Relaxed crystal structures

Sc2FeSi2 (C2/m), no spin, relaxed in r2SCAN:
{"group": "C2/m", "cell": {"a": 9.84, "b": 3.973, "c": 9.39, "beta": 118.68}, "sites": [["Sc", "4i", -0.0012, 0, 0.1706], ["Sc", "4i", 0.1849, 0, 0.6075], ["Fe", "4i", 0.2702, 0, 0.1253], ["Si", "4i", 0.3523, 0, 0.9344], ["Si", "4i", 0.494, 0, 0.6265]]}
